Relaxed structures: In0.6875Ga0.3125As/InAs0.5P0.5 on In0.75Al0.25As(001)

Each layer is strained to the substrate's lattice, and an alloy is one quasirandom cell.

A superlattice of the two layers (As38Ga6In42P10), relaxed in r2SCAN:
96
Lattice="8.4584 0 0 0 8.4584 0 0 0 35.7257" pbc="T T T"
In 0.004 4.229 0.728
In 4.224 4.265 0.693
Ga 4.216 8.422 0.706
In 0.016 0.003 0.779
As 6.217 0.006 2.162
As 2.126 4.23 2.236
As 6.332 4.218 2.216
As 2.245 8.453 2.2
In 6.288 2.11 3.749
In 6.302 6.345 3.707
In 2.17 2.115 3.759
In 2.162 6.341 3.762
As 8.455 2.105 5.228
As 8.438 6.354 5.2
As 4.258 6.242 5.33
As 4.232 2.219 5.377
In 8.433 4.246 6.755
Ga 4.251 4.254 6.783
In 4.251 8.44 6.762
In 8.43 8.442 6.751
As 2.216 4.326 8.176
As 2.11 8.362 8.235
As 6.342 0.003 8.322
As 6.239 4.228 8.262
In 2.149 2.121 9.622
Ga 6.304 2.115 9.629
Ga 2.151 6.342 9.61
Ga 6.311 6.343 9.618
As 0.001 6.318 10.883
As 8.356 2.136 10.97
As 4.233 6.428 11.008
As 4.327 2.024 11.094
In 8.434 8.432 12.44
In 4.251 4.248 12.497
In 8.435 4.253 12.485
Ga 4.259 8.435 12.476
As 6.256 8.433 13.931
As 2.206 8.457 13.862
As 2.11 4.225 13.985
As 6.348 4.245 14.038
In 2.128 2.078 15.473
In 6.333 2.087 15.503
In 2.136 6.374 15.466
In 6.325 6.364 15.54
As 0.012 2.094 17.022
As 4.219 2.114 17.039
As 0.024 6.361 17.015
As 4.207 6.341 17.057
In 4.221 0.004 18.571
In 0.045 4.236 18.554
In 4.186 4.222 18.588
In 0.009 8.448 18.577
P 2.11 4.235 20.064
As 6.35 4.236 20.068
As 6.34 8.447 20.097
As 2.119 8.453 20.113
In 6.347 2.12 21.606
In 2.113 2.174 21.562
In 2.148 6.285 21.589
In 6.306 6.334 21.638
As 0.016 2.132 23.121
As 4.215 2.131 23.115
As 0.014 6.325 23.112
P 4.211 6.323 23.093
In 4.227 4.279 24.617
In 4.181 8.404 24.57
In 0.051 8.455 24.626
In 0 4.232 24.673
P 2.13 4.244 26.077
P 6.327 4.247 26.076
P 2.132 8.442 26.09
As 6.329 8.444 26.086
In 2.158 2.122 27.497
In 6.299 2.169 27.544
In 2.116 6.335 27.542
In 6.344 6.292 27.59
As 0.015 2.147 29.016
P 4.212 2.141 29
P 0.016 6.31 29.005
P 4.214 6.321 28.995
In 4.227 0 30.387
In 0.001 8.407 30.442
In 4.18 4.235 30.47
In 0.053 4.282 30.558
As 2.134 8.444 31.941
As 6.324 8.441 31.939
P 2.154 4.255 32.019
As 6.309 4.252 32.003
In 2.14 2.131 33.434
In 6.321 2.09 33.476
In 2.19 6.342 33.5
In 6.268 6.377 33.537
As 0.015 2.104 34.949
As 4.216 2.013 35.033
As 0.01 6.357 34.956
P 4.218 6.451 35.061
